Relaxed structures from a DFT study of these cases:
- tetrakis(dimethylamido)hafnium adsorbed on a full inhibitor layer of (dimethylamino)trimethylsilane (bound by SiMe3(NMe2) → SiC5H14N* + ½ H2; 2.0 per nm²) on bare Co(0001)
- the reaction Hf(NMe2)4 → C8H23HfN4* + H* (by C-H scission; Hf(NMe2)4 = tetrakis(dimethylamido)hafnium) at a full inhibitor layer of (dimethylamino)trimethylsilane (bound by SiMe3(NMe2) → SiC5H14N* + ½ H2; 2.0 per nm²) on bare Co(0001)
- the reaction [C5H14NSi]* + Hf(NMe2)4 → NMe2* + [C5H14NSi]Hf(NMe2)3* (Hf(NMe2)4 = tetrakis(dimethylamido)hafnium) at a full inhibitor layer of (dimethylamino)trimethylsilane (bound by SiMe3(NMe2) → SiC5H14N* + ½ H2; 2.0 per nm²) on bare Co(0001)
- the reaction Hf(NMe2)4 → Hf(NMe2)3* + NMe2* (Hf(NMe2)4 = tetrakis(dimethylamido)hafnium) at a full inhibitor layer of (dimethylamino)trimethylsilane (bound by SiMe3(NMe2) → SiC5H14N* + ½ H2; 2.0 per nm²) on bare Co(0001)
- tetrakis(dimethylamido)hafnium adsorbed on a full inhibitor layer of (dimethylamino)trimethylsilane (bound by SiMe3(NMe2) → SiC5H14N* + ½ H2; 2.0 per nm²), less one molecule per cell, on bare Co(0001)
- the reaction Hf(NMe2)4 → Hf(NMe2)3* + NMe2* (Hf(NMe2)4 = tetrakis(dimethylamido)hafnium) at a full inhibitor layer of (dimethylamino)trimethylsilane (bound by SiMe3(NMe2) → SiC5H14N* + ½ H2; 2.0 per nm²), less one molecule per cell, on bare Co(0001)
- the reaction Hf(NMe2)4 → C8H23HfN4* + H* (by C-H scission; Hf(NMe2)4 = tetrakis(dimethylamido)hafnium) at a full inhibitor layer of (dimethylamino)trimethylsilane (bound by SiMe3(NMe2) → SiC5H14N* + ½ H2; 2.0 per nm²), less one molecule per cell, on bare Co(0001)
- the reaction [C5H14NSi]* + Hf(NMe2)4 → NMe2* + [C5H14NSi]Hf(NMe2)3* (Hf(NMe2)4 = tetrakis(dimethylamido)hafnium) at a full inhibitor layer of (dimethylamino)trimethylsilane (bound by SiMe3(NMe2) → SiC5H14N* + ½ H2; 2.0 per nm²), less one molecule per cell, on bare Co(0001)

They can include metastable forms and reference structures, such as a clean host or a free molecule. Learned potentials proposed many of the starting structures, and made any amorphous part.

A slab (C18Co112H52HfN6Si2, net moment 200.2 μB), relaxed in r2SCAN+rVV10 with the first 56 atoms held:
191
Lattice="13.0347 0 0 -6.5174 11.2884 0 0 0 27.5" pbc="T T F"
Co 3.724 0.537 6
Co 10.242 0.537 6
Co -0.466 1.344 6
Co 6.052 1.344 6
Co 1.862 2.15 6
Co 8.38 2.15 6
Co 4.19 2.957 6
Co 10.707 2.957 6
Co 0 3.763 6
Co 6.517 3.763 6
Co 2.328 4.569 6
Co 8.845 4.569 6
Co -1.862 5.375 6
Co 4.655 5.375 6
Co 0.465 6.182 6
Co 6.983 6.182 6
Co -3.724 6.988 6
Co 2.793 6.988 6
Co -1.397 7.794 6
Co 5.121 7.794 6
Co 0.931 8.601 6
Co 7.448 8.601 6
Co -3.259 9.407 6
Co 3.259 9.407 6
Co -0.931 10.213 6
Co 5.586 10.213 6
Co -5.121 11.02 6
Co 1.397 11.02 6
Co 5.121 0.269 8.001
Co 11.638 0.269 8.001
Co 0.931 1.075 8.001
Co 7.448 1.075 8.001
Co 3.259 1.881 8.001
Co 9.776 1.881 8.001
Co -0.931 2.688 8.001
Co 5.586 2.688 8.001
Co 1.397 3.494 8.001
Co 7.914 3.494 8.001
Co 3.724 4.3 8.001
Co 10.242 4.3 8.001
Co -0.465 5.107 8.001
Co 6.052 5.107 8.001
Co 1.862 5.913 8.001
Co 8.38 5.913 8.001
Co -2.328 6.719 8.001
Co 4.19 6.719 8.001
Co 0 7.526 8.001
Co 6.517 7.526 8.001
Co -4.19 8.332 8.001
Co 2.328 8.332 8.001
Co -1.862 9.138 8.001
Co 4.655 9.138 8.001
Co 0.466 9.945 8.001
Co 6.983 9.945 8.001
Co -3.724 10.751 8.001
Co 2.793 10.751 8.001
Co 10.246 0.537 10.04
Co 8.391 2.159 10.037
Co 6.523 3.758 10.037
Co 2.327 4.591 10.042
Co -1.856 5.387 10.024
Co 4.675 5.388 10.026
Co -1.387 7.802 10.049
Co 5.139 7.796 10.035
Co 7.458 8.613 10.042
Co 5.594 10.22 10.037
Co 1.396 11.027 10.03
Co 3.734 0.548 10.086
Co 6.041 1.338 10.076
Co -0.451 1.355 10.115
Co 1.87 2.141 10.084
Co 10.729 2.934 10.053
Co 4.188 2.961 10.052
Co -0.013 3.746 10.075
Co 8.848 4.603 10.082
Co 0.468 6.185 10.062
Co 7.029 6.185 10.093
Co -3.734 6.978 10.093
Co 2.795 7.01 10.092
Co 0.955 8.601 10.1
Co -3.261 9.417 10.053
Co 3.246 9.384 10.088
Co -0.942 10.231 10.073
Co -5.114 11.045 10.073
Co 7.457 1.082 11.943
Co 1.421 3.542 11.933
Co 3.74 4.329 11.935
Co -0.515 5.097 11.944
Co 6.069 5.108 11.946
Co 4.24 6.715 11.949
Co 0.44 9.992 11.946
Co 2.783 10.753 11.946
Co 11.592 0.221 11.958
Co 3.294 1.914 12.021
Co 9.778 1.902 11.978
Co 5.625 2.718 11.96
Co 7.941 3.488 11.962
Co 10.281 4.269 11.954
Co 1.857 5.94 12.006
Co -2.345 6.694 11.971
Co -0.012 7.541 12.01
Co 6.523 7.542 11.954
Co -4.188 8.338 11.97
Co -1.865 9.102 11.963
Co 4.661 9.133 11.963
Co 7.001 9.95 11.954
Co -3.733 10.742 12.015
Co 5.103 0.281 12.115
Co 0.901 1.111 12.1
Co -0.932 2.7 12.206
Co 2.355 8.334 12.249
Co 8.37 5.901 12.291
C 1.27 7.226 13.675
C 3.717 0.784 13.774
H 3.009 1.674 13.823
N 0.083 1.886 13.756
H 0.193 7.355 13.93
H 1.456 3.517 13.998
H 1.541 6.199 13.999
H -3.457 11.218 14.038
H 11.792 0.26 14.12
H 5.935 2.503 14.083
H 0.594 9.761 14.129
H 9.304 1.06 14.373
Hf 9.739 4.374 14.445
H 3.976 5.606 14.409
N 8.258 5.901 14.442
N 2.061 8.238 14.377
H 5.249 8.769 14.547
C 0.8 2.853 14.588
H 6.56 4.646 14.56
H 6.214 6.382 14.582
H -3.373 7.459 14.648
C 12.399 0.997 14.666
H 7.984 7.983 14.696
N 4.7 0.952 14.826
C 5.226 2.293 14.914
H 4.435 3.057 14.875
C 6.913 5.612 14.932
H -1.4 6.729 14.894
C 1.242 9.334 14.909
C 8.672 7.183 15.008
H 7.717 1.109 15.141
H 0.098 3.498 15.13
H -1.891 9.243 15.148
H 0.064 0.428 15.297
C 8.771 1.397 15.269
H 11.719 1.563 15.323
H 1.451 2.344 15.315
H 1.892 10.132 15.266
C 3.629 5.89 15.409
N 8.932 2.816 15.454
C 4.742 8.821 15.518
H 2.745 5.289 15.643
Si 3.259 7.705 15.606
H -3.561 9.598 15.575
H 0.596 8.99 15.727
H 4.446 9.861 15.681
H 5.789 2.42 15.838
N -1.894 4.926 15.849
H -0.065 5.981 15.789
C -1.153 6.164 15.797
C -2.532 9.652 15.935
H 6.882 5.604 16.033
H 9.17 0.843 16.136
H 4.407 5.617 16.128
H 8.689 7.146 16.109
Si 4.452 0.112 16.346
H 5.466 8.557 16.296
C 8.417 3.256 16.741
H -1.369 6.805 16.667
H 2.108 0.792 16.842
H 7.329 3.139 16.821
H -2.457 9.006 16.813
H 8.641 4.316 16.913
H 0.365 11.085 16.857
H 11.028 3.221 17.079
C -1.556 4.213 17.065
H -0.467 4.083 17.159
C 3.075 0.91 17.337
C 2.479 7.893 17.302
C 6.004 0.163 17.388
H 1.529 7.356 17.375
H 3.248 1.98 17.48
H 8.872 2.692 17.568
H 2.301 8.934 17.58
H 6.232 1.163 17.761
H -1.887 4.76 17.962
H 3.154 7.464 18.048
H 2.994 0.454 18.329
H -0.668 10.81 18.261

A slab (C10Co112H28N2Si2, net moment 200.2 μB), relaxed in r2SCAN+rVV10 with the first 56 atoms held:
154
Lattice="13.0347 0 0 -6.5174 11.2884 0 0 0 25" pbc="T T F"
Co 3.724 0.537 6
Co 10.242 0.537 6
Co -0.466 1.344 6
Co 6.052 1.344 6
Co 1.862 2.15 6
Co 8.38 2.15 6
Co 4.19 2.957 6
Co 10.707 2.957 6
Co 0 3.763 6
Co 6.517 3.763 6
Co 2.328 4.569 6
Co 8.845 4.569 6
Co -1.862 5.375 6
Co 4.655 5.375 6
Co 0.465 6.182 6
Co 6.983 6.182 6
Co -3.724 6.988 6
Co 2.793 6.988 6
Co -1.397 7.794 6
Co 5.121 7.794 6
Co 0.931 8.601 6
Co 7.448 8.601 6
Co -3.259 9.407 6
Co 3.259 9.407 6
Co -0.931 10.213 6
Co 5.586 10.213 6
Co -5.121 11.02 6
Co 1.397 11.02 6
Co 5.121 0.269 8.001
Co 11.638 0.269 8.001
Co 0.931 1.075 8.001
Co 7.448 1.075 8.001
Co 3.259 1.881 8.001
Co 9.776 1.881 8.001
Co -0.931 2.688 8.001
Co 5.586 2.688 8.001
Co 1.397 3.494 8.001
Co 7.914 3.494 8.001
Co 3.724 4.3 8.001
Co 10.242 4.3 8.001
Co -0.465 5.107 8.001
Co 6.052 5.107 8.001
Co 1.862 5.913 8.001
Co 8.38 5.913 8.001
Co -2.328 6.719 8.001
Co 4.19 6.719 8.001
Co 0 7.526 8.001
Co 6.517 7.526 8.001
Co -4.19 8.332 8.001
Co 2.328 8.332 8.001
Co -1.862 9.138 8.001
Co 4.655 9.138 8.001
Co 0.466 9.945 8.001
Co 6.983 9.945 8.001
Co -3.724 10.751 8.001
Co 2.793 10.751 8.001
Co 1.872 2.159 10.05
Co 0.003 3.765 10.047
Co 6.527 3.76 10.042
Co 4.667 5.381 10.035
Co 5.137 7.801 10.047
Co 1.412 11.027 10.039
Co 3.744 0.546 10.113
Co 10.25 0.542 10.054
Co -0.464 1.349 10.051
Co 6.037 1.325 10.102
Co 8.385 2.157 10.053
Co 4.187 2.961 10.054
Co 10.71 2.962 10.063
Co 2.327 4.593 10.052
Co 8.852 4.577 10.062
Co -1.861 5.383 10.051
Co 0.47 6.188 10.077
Co 7 6.189 10.054
Co -3.711 6.998 10.056
Co 2.794 7.008 10.1
Co -1.372 7.808 10.058
Co 0.957 8.603 10.106
Co 7.461 8.61 10.053
Co -3.252 9.423 10.069
Co 3.251 9.387 10.095
Co -0.936 10.248 10.095
Co 5.593 10.22 10.051
Co -5.102 11.028 10.056
Co 0.893 1.088 11.947
Co 3.725 4.314 11.942
Co 11.639 0.268 11.985
Co 7.467 1.084 11.966
Co 3.236 1.918 12.017
Co 9.78 1.889 11.989
Co -0.935 2.693 11.985
Co 5.61 2.72 11.957
Co 1.392 3.51 11.958
Co 7.927 3.498 11.983
Co 10.237 4.301 11.989
Co -0.496 5.08 11.958
Co 6.076 5.112 11.959
Co 1.863 5.916 12.03
Co 8.389 5.917 11.988
Co -2.326 6.718 11.973
Co 4.252 6.709 11.951
Co 0.017 7.521 12.034
Co 6.544 7.535 11.973
Co -4.181 8.338 11.975
Co -1.849 9.112 11.973
Co 4.678 9.145 11.974
Co 0.464 9.99 11.957
Co 6.997 9.952 11.969
Co -3.733 10.758 12.036
Co 2.81 10.762 11.962
Co 2.375 8.326 12.232
Co 5.125 0.281 12.294
C 3.495 0.712 13.717
C 1.345 7.186 13.743
H 2.964 1.65 14.009
H -3.716 11.185 14.019
H 5.084 2.67 14.092
H 1.677 6.174 14.055
H 0.305 7.298 14.109
H 0.694 9.708 14.135
H 4.715 5.968 14.198
N 2.211 8.233 14.302
N 4.777 0.601 14.436
H 5.463 8.972 14.5
H -1.4 8.729 14.559
C 5.285 1.917 14.869
H -3.11 8.869 14.921
C 1.443 9.352 14.859
H 6.36 1.875 15.029
H 2.11 10.189 15.073
H 3.437 5.291 15.218
C 4.194 6.077 15.158
C -2.11 9.038 15.331
C 4.847 9.075 15.4
H 4.454 10.094 15.411
Si 3.518 7.779 15.466
H 4.784 2.273 15.781
H 0.914 9.051 15.768
H 4.939 5.885 15.939
Si -1.889 10.803 15.862
H -1.991 8.369 16.189
H 5.507 8.96 16.266
H -4.333 11.11 16.303
H 0.528 11.244 16.39
C 3.115 0.037 16.832
C -0.396 11.103 16.948
H 3.125 1.102 17.076
H 1.827 7.141 17.188
C 2.734 7.751 17.17
H 2.483 8.746 17.541
H 5.964 0.712 17.551
H -0.25 10.268 17.637
H -3.43 10.776 17.778
H 3.439 7.306 17.878

A slab (C10Co112H28N2Si2, net moment 200.3 μB), relaxed in r2SCAN+rVV10 with the first 56 atoms held:
154
Lattice="13.0347 0 0 -6.5174 11.2884 0 0 0 25" pbc="T T F"
Co 3.724 0.537 6
Co 10.242 0.537 6
Co -0.466 1.344 6
Co 6.052 1.344 6
Co 1.862 2.15 6
Co 8.38 2.15 6
Co 4.19 2.957 6
Co 10.707 2.957 6
Co 0 3.763 6
Co 6.517 3.763 6
Co 2.328 4.569 6
Co 8.845 4.569 6
Co -1.862 5.375 6
Co 4.655 5.375 6
Co 0.465 6.182 6
Co 6.983 6.182 6
Co -3.724 6.988 6
Co 2.793 6.988 6
Co -1.397 7.794 6
Co 5.121 7.794 6
Co 0.931 8.601 6
Co 7.448 8.601 6
Co -3.259 9.407 6
Co 3.259 9.407 6
Co -0.931 10.213 6
Co 5.586 10.213 6
Co -5.121 11.02 6
Co 1.397 11.02 6
Co 5.121 0.269 8.001
Co 11.638 0.269 8.001
Co 0.931 1.075 8.001
Co 7.448 1.075 8.001
Co 3.259 1.881 8.001
Co 9.776 1.881 8.001
Co -0.931 2.688 8.001
Co 5.586 2.688 8.001
Co 1.397 3.494 8.001
Co 7.914 3.494 8.001
Co 3.724 4.3 8.001
Co 10.242 4.3 8.001
Co -0.465 5.107 8.001
Co 6.052 5.107 8.001
Co 1.862 5.913 8.001
Co 8.38 5.913 8.001
Co -2.328 6.719 8.001
Co 4.19 6.719 8.001
Co 0 7.526 8.001
Co 6.517 7.526 8.001
Co -4.19 8.332 8.001
Co 2.328 8.332 8.001
Co -1.862 9.138 8.001
Co 4.655 9.138 8.001
Co 0.466 9.945 8.001
Co 6.983 9.945 8.001
Co -3.724 10.751 8.001
Co 2.793 10.751 8.001
Co 10.251 0.55 10.047
Co -0.456 1.349 10.045
Co 6.524 3.766 10.044
Co 2.334 4.576 10.048
Co 6.992 6.187 10.044
Co -3.711 6.995 10.047
Co -1.383 7.808 10.043
Co 7.459 8.606 10.043
Co -5.104 11.027 10.05
Co 1.412 11.023 10.039
Co 3.746 0.548 10.113
Co 6.035 1.329 10.097
Co 1.878 2.156 10.06
Co 8.381 2.157 10.052
Co 4.187 2.963 10.064
Co 10.716 2.966 10.058
Co 0.008 3.768 10.06
Co 8.857 4.572 10.056
Co -1.854 5.38 10.058
Co 4.659 5.399 10.059
Co 0.469 6.188 10.052
Co 2.8 6.995 10.081
Co 5.124 7.814 10.108
Co 0.954 8.61 10.062
Co -3.248 9.429 10.065
Co 3.289 9.404 10.114
Co -0.931 10.247 10.098
Co 5.577 10.196 10.09
Co 11.646 0.281 11.962
Co 0.905 1.088 11.955
Co 7.458 1.084 11.961
Co 3.248 1.905 12.036
Co 9.785 1.901 11.975
Co -0.93 2.701 11.986
Co 5.606 2.728 11.961
Co 1.399 3.5 11.974
Co 7.929 3.498 11.98
Co 3.729 4.319 11.964
Co 10.249 4.303 11.991
Co -0.468 5.11 11.987
Co 6.056 5.12 11.96
Co 1.838 5.885 11.964
Co 8.4 5.906 11.964
Co -2.323 6.711 11.968
Co 4.191 6.735 12.042
Co 0.013 7.526 11.967
Co 6.574 7.516 11.963
Co -4.172 8.345 11.952
Co 2.336 8.325 12.045
Co -1.842 9.109 11.968
Co 0.48 9.945 11.968
Co 7.001 9.955 11.958
Co -3.725 10.762 12.033
Co 2.788 10.798 11.955
Co 4.692 9.148 12.248
Co 5.144 0.263 12.259
C 3.557 0.658 13.758
C 3.634 8.052 13.769
H 3.116 1.616 14.101
H 5.289 2.541 14.148
H 3.973 7.058 14.118
H 2.581 8.161 14.105
H 2.857 10.498 14.129
H -3.657 11.157 14.095
H 7.351 7.301 14.22
H -1.931 8.365 14.249
N 4.901 0.465 14.329
N 4.471 9.133 14.31
H -5.846 10.502 14.637
H 0.733 9.676 14.784
C 3.687 10.273 14.815
C 5.468 1.72 14.857
H 6.044 6.305 14.878
H -3.44 9.032 14.883
H 4.317 11.161 14.877
H 6.546 1.619 14.986
C 6.679 7.172 15.08
C -2.379 8.891 15.102
Si 5.742 8.712 15.515
C 6.873 10.185 15.639
Si -1.461 10.44 15.552
C 0.347 10.063 15.732
H 4.997 2.007 15.806
H 3.244 10.052 15.793
H 7.315 6.922 15.936
H -2.304 8.21 15.958
H 0.938 10.938 16.009
H 6.404 11.042 16.126
H -5.268 9.921 16.211
H 0.499 9.296 16.496
H 3.33 0.219 16.991
H 4.041 7.695 17.02
C 4.871 8.397 17.144
C -2.189 11.09 17.153
H 4.941 0.571 17.625
H 4.479 9.306 17.603
H 5.572 7.948 17.852
H -2.29 10.267 17.866

A slab (C18Co112H52HfN6Si2, net moment 200.6 μB), relaxed in r2SCAN+rVV10 with the first 56 atoms held:
191
Lattice="13.0347 0 0 -6.5174 11.2884 0 0 0 27.5" pbc="T T F"
Co 3.724 0.537 6
Co 10.242 0.537 6
Co -0.466 1.344 6
Co 6.052 1.344 6
Co 1.862 2.15 6
Co 8.38 2.15 6
Co 4.19 2.957 6
Co 10.707 2.957 6
Co 0 3.763 6
Co 6.517 3.763 6
Co 2.328 4.569 6
Co 8.845 4.569 6
Co -1.862 5.375 6
Co 4.655 5.375 6
Co 0.465 6.182 6
Co 6.983 6.182 6
Co -3.724 6.988 6
Co 2.793 6.988 6
Co -1.397 7.794 6
Co 5.121 7.794 6
Co 0.931 8.601 6
Co 7.448 8.601 6
Co -3.259 9.407 6
Co 3.259 9.407 6
Co -0.931 10.213 6
Co 5.586 10.213 6
Co -5.121 11.02 6
Co 1.397 11.02 6
Co 5.121 0.269 8.001
Co 11.638 0.269 8.001
Co 0.931 1.075 8.001
Co 7.448 1.075 8.001
Co 3.259 1.881 8.001
Co 9.776 1.881 8.001
Co -0.931 2.688 8.001
Co 5.586 2.688 8.001
Co 1.397 3.494 8.001
Co 7.914 3.494 8.001
Co 3.724 4.3 8.001
Co 10.242 4.3 8.001
Co -0.465 5.107 8.001
Co 6.052 5.107 8.001
Co 1.862 5.913 8.001
Co 8.38 5.913 8.001
Co -2.328 6.719 8.001
Co 4.19 6.719 8.001
Co 0 7.526 8.001
Co 6.517 7.526 8.001
Co -4.19 8.332 8.001
Co 2.328 8.332 8.001
Co -1.862 9.138 8.001
Co 4.655 9.138 8.001
Co 0.466 9.945 8.001
Co 6.983 9.945 8.001
Co -3.724 10.751 8.001
Co 2.793 10.751 8.001
Co 10.251 0.555 10.041
Co 8.386 2.154 10.035
Co 6.527 3.768 10.027
Co 2.33 4.568 10.039
Co 4.658 5.397 10.044
Co 7.001 6.18 10.028
Co 7.454 8.61 10.024
Co -5.109 11.028 10.047
Co 1.414 11.016 10.036
Co 3.748 0.545 10.103
Co 6.038 1.324 10.091
Co -0.466 1.357 10.052
Co 1.876 2.151 10.055
Co 4.188 2.958 10.052
Co 10.715 2.999 10.11
Co 0.005 3.765 10.066
Co 8.884 4.574 10.106
Co -1.853 5.368 10.129
Co 0.458 6.18 10.05
Co -3.712 6.993 10.057
Co 2.793 6.995 10.063
Co -1.398 7.793 10.052
Co 5.117 7.812 10.086
Co 0.946 8.605 10.055
Co -3.245 9.432 10.054
Co 3.289 9.405 10.106
Co -0.931 10.243 10.095
Co 5.569 10.197 10.09
Co 7.465 1.07 11.946
Co 5.596 2.724 11.942
Co 7.893 3.465 11.944
Co 3.726 4.312 11.943
Co 6.046 5.127 11.939
Co 1.858 5.894 11.932
Co 6.558 7.528 11.921
Co -4.187 8.383 11.916
Co 11.648 0.281 11.963
Co 0.909 1.067 11.952
Co 3.249 1.899 12.024
Co 9.799 1.891 11.963
Co 1.417 3.476 11.98
Co 8.362 5.935 12.001
Co -2.338 6.699 12.032
Co 4.186 6.726 12.016
Co 0.007 7.514 11.956
Co 2.334 8.344 12.029
Co -1.838 9.111 11.965
Co 0.48 9.942 11.965
Co 6.991 9.958 11.955
Co -3.707 10.768 12.029
Co 2.797 10.788 11.95
Co -0.923 2.693 12.06
Co -0.417 5.104 12.055
Co 5.155 0.277 12.265
Co 10.233 4.292 12.298
Co 4.705 9.117 12.261
H 0.042 3.702 13.09
C 9.523 5.734 13.733
C 3.613 8.021 13.739
C 3.591 0.686 13.764
H 8.466 6.018 13.968
H 3.877 6.982 14.019
H 3.126 1.648 14.068
H 5.262 2.656 14.102
H -2.852 6.544 14.101
H 2.574 8.182 14.09
H -3.603 11.183 14.135
H 7.878 3.736 14.198
H 3.118 10.532 14.162
N 4.94 0.571 14.345
N 9.877 4.453 14.253
H 2.461 5.21 14.275
H -1.43 8.482 14.331
N 4.532 8.975 14.374
H 6.006 6.059 14.499
H 0.763 7.333 14.605
H 7.946 8.365 14.553
H -3.059 9.109 14.614
H 0.778 1.768 14.716
C 5.439 1.863 14.846
C 8.792 3.662 14.819
H -5.656 10.003 14.818
H 9.085 2.61 14.854
H 0.958 10.16 14.868
C 3.857 10.174 14.891
H 6.512 1.804 15.026
H 1.89 3.708 14.988
Hf -1.153 4.205 15.036
H 4.583 10.978 15.029
C 1.903 4.791 15.14
C -2.073 8.987 15.063
N 0.574 5.325 15.26
C 7.411 9.004 15.262
C 5.778 6.445 15.499
C 0.593 6.74 15.524
H -0.017 0.464 15.587
Si 5.714 8.307 15.564
Si -1.329 10.595 15.593
C 0.281 1.52 15.659
H 4.916 2.168 15.764
H 8.535 4.004 15.829
H 4.849 5.979 15.837
H 3.331 9.976 15.831
C 0.503 10.406 15.833
N -0.868 2.37 15.886
H -0.362 7.057 15.946
H -2.18 8.324 15.927
H 2.498 5 16.046
H 7.511 0.013 16.22
H 9.275 6.037 16.176
H 6.579 6.121 16.174
H 1.393 7.004 16.236
H -5.05 9.051 16.193
H 1.016 1.594 16.479
H 0.71 9.584 16.524
N -1.928 5.146 16.718
H 3.289 0.157 16.949
H 11.02 0.904 16.894
C 11.418 1.919 17.043
C -3.149 5.835 17.055
H 10.58 2.586 17.245
C -2.191 11.165 17.156
C 5.153 8.788 17.285
H -2.936 6.806 17.535
H 4.129 8.468 17.497
H 5.217 9.863 17.47
H 4.816 0.727 17.634
H -0.159 4.548 17.704
H 9.27 5.27 17.778
H -0.986 1.886 17.946
C -1.081 5.098 17.9
H -2.213 10.348 17.882
H 5.807 8.291 18.006
H -0.803 6.108 18.242
H -1.596 4.605 18.739

A slab (C18Co112H52HfN6Si2, net moment 200.4 μB), relaxed in r2SCAN+rVV10 with the first 56 atoms held:
191
Lattice="13.0347 0 0 -6.5174 11.2884 0 0 0 27.5" pbc="T T F"
Co 3.724 0.537 6
Co 10.242 0.537 6
Co -0.466 1.344 6
Co 6.052 1.344 6
Co 1.862 2.15 6
Co 8.38 2.15 6
Co 4.19 2.957 6
Co 10.707 2.957 6
Co 0 3.763 6
Co 6.517 3.763 6
Co 2.328 4.569 6
Co 8.845 4.569 6
Co -1.862 5.375 6
Co 4.655 5.375 6
Co 0.465 6.182 6
Co 6.983 6.182 6
Co -3.724 6.988 6
Co 2.793 6.988 6
Co -1.397 7.794 6
Co 5.121 7.794 6
Co 0.931 8.601 6
Co 7.448 8.601 6
Co -3.259 9.407 6
Co 3.259 9.407 6
Co -0.931 10.213 6
Co 5.586 10.213 6
Co -5.121 11.02 6
Co 1.397 11.02 6
Co 5.121 0.269 8.001
Co 11.638 0.269 8.001
Co 0.931 1.075 8.001
Co 7.448 1.075 8.001
Co 3.259 1.881 8.001
Co 9.776 1.881 8.001
Co -0.931 2.688 8.001
Co 5.586 2.688 8.001
Co 1.397 3.494 8.001
Co 7.914 3.494 8.001
Co 3.724 4.3 8.001
Co 10.242 4.3 8.001
Co -0.465 5.107 8.001
Co 6.052 5.107 8.001
Co 1.862 5.913 8.001
Co 8.38 5.913 8.001
Co -2.328 6.719 8.001
Co 4.19 6.719 8.001
Co 0 7.526 8.001
Co 6.517 7.526 8.001
Co -4.19 8.332 8.001
Co 2.328 8.332 8.001
Co -1.862 9.138 8.001
Co 4.655 9.138 8.001
Co 0.466 9.945 8.001
Co 6.983 9.945 8.001
Co -3.724 10.751 8.001
Co 2.793 10.751 8.001
Co 10.251 0.551 10.047
Co -0.468 1.345 10.034
Co 8.387 2.149 10.042
Co 4.197 2.962 10.031
Co 6.532 3.765 10.025
Co 4.658 5.388 10.034
Co 0.463 6.196 10.017
Co 7.001 6.181 10.03
Co 7.452 8.616 10.027
Co -3.247 9.432 10.046
Co -5.108 11.037 10.046
Co 1.416 11.01 10.037
Co 3.745 0.55 10.083
Co 6.045 1.322 10.087
Co 1.859 2.182 10.092
Co 10.707 3 10.077
Co 0.032 3.762 10.088
Co 2.302 4.543 10.089
Co 8.876 4.572 10.103
Co -1.862 5.359 10.097
Co -3.715 6.994 10.05
Co 2.793 6.977 10.064
Co -1.391 7.793 10.054
Co 5.119 7.812 10.086
Co 0.949 8.602 10.063
Co 3.289 9.398 10.103
Co -0.926 10.239 10.086
Co 5.569 10.196 10.101
Co 7.476 1.065 11.949
Co 5.609 2.717 11.93
Co 3.718 4.306 11.934
Co 6.062 5.118 11.932
Co 6.565 7.526 11.925
Co -4.192 8.386 11.914
Co 11.646 0.279 11.974
Co 0.896 1.091 11.955
Co 3.255 1.915 11.986
Co 9.796 1.887 11.968
Co -0.924 2.709 11.973
Co 7.906 3.469 11.952
Co -0.424 5.12 11.998
Co 1.836 5.885 11.953
Co 8.378 5.927 12
Co -2.352 6.716 12.006
Co 4.196 6.708 11.995
Co 0.003 7.521 11.99
Co 2.355 8.333 12.025
Co -1.84 9.114 11.953
Co 0.489 9.928 11.968
Co 6.992 9.96 11.967
Co -3.71 10.771 12.004
Co 2.797 10.779 11.957
Co 5.161 0.261 12.221
Co 10.262 4.287 12.273
Co 4.7 9.118 12.278
Co 1.363 3.453 12.434
H 0.359 6.122 13.084
C 3.653 0.69 13.649
C 9.672 5.785 13.71
C 3.64 7.882 13.704
H 3.205 1.694 13.84
H 3.97 6.845 13.944
H 5.214 2.7 14.042
H 8.637 6.07 14.002
H -2.679 6.615 13.999
H 2.586 7.961 14.05
H -3.586 11.26 14.084
N 10.074 4.531 14.248
N 4.969 0.606 14.299
H 6.37 6.244 14.299
H 3.046 10.423 14.258
H 8.044 3.949 14.398
H 2.17 5.713 14.379
N 4.465 8.861 14.411
H -2.98 9.195 14.397
N 1.437 3.737 14.519
H -1.359 8.505 14.465
H 7.711 9.209 14.468
H 11.128 1.463 14.556
Hf -0.759 4.296 14.596
H 3.421 4.492 14.643
C 5.519 1.899 14.737
H 6.608 1.855 14.744
C 9.001 3.818 14.93
C 2.386 4.778 14.899
H 9.218 2.753 14.97
C -2.101 9.069 15.038
C 3.639 9.904 15.023
H 1.188 1.703 15.075
H 0.856 7.185 15.168
H 0.935 10.359 15.229
C 6.122 6.503 15.335
H 2.795 2.379 15.427
C 1.722 2.6 15.399
C 7.211 9.388 15.428
H 6.95 10.449 15.463
H 4.277 10.634 15.506
C 11.36 1.543 15.626
Si 5.711 8.302 15.58
Si -1.443 10.698 15.621
H 5.153 2.193 15.731
H 5.301 5.854 15.655
H 2.953 9.479 15.766
H 12.099 0.758 15.86
N -0.629 5.878 15.894
H -2.408 8.461 15.892
N -1.166 2.837 15.973
H 8.876 4.197 15.955
H 2.349 4.975 15.983
H 6.993 6.265 15.956
C 0.313 6.96 16.088
C 0.349 10.642 16.107
H 10.442 1.3 16.19
H -5.115 9.18 16.235
H 1.439 2.826 16.434
H -0.208 7.875 16.386
H 7.231 0.32 16.462
H 2.952 0.099 16.722
H -2.315 5.055 16.865
C -1.637 5.906 16.943
H 1.046 6.738 16.88
H -2.245 6.82 16.896
H 0.534 9.909 16.895
C -2.524 11.279 17.038
C 5.007 8.448 17.312
C -0.875 2.879 17.389
H 4.057 7.914 17.406
H 4.314 0.937 17.478
H 4.848 9.479 17.631
H -0.244 2.026 17.685
H -0.347 3.793 17.661
H -2.501 10.526 17.832
H -1.181 5.875 17.944
H 11.241 2.819 17.995
H 5.708 7.989 18.014
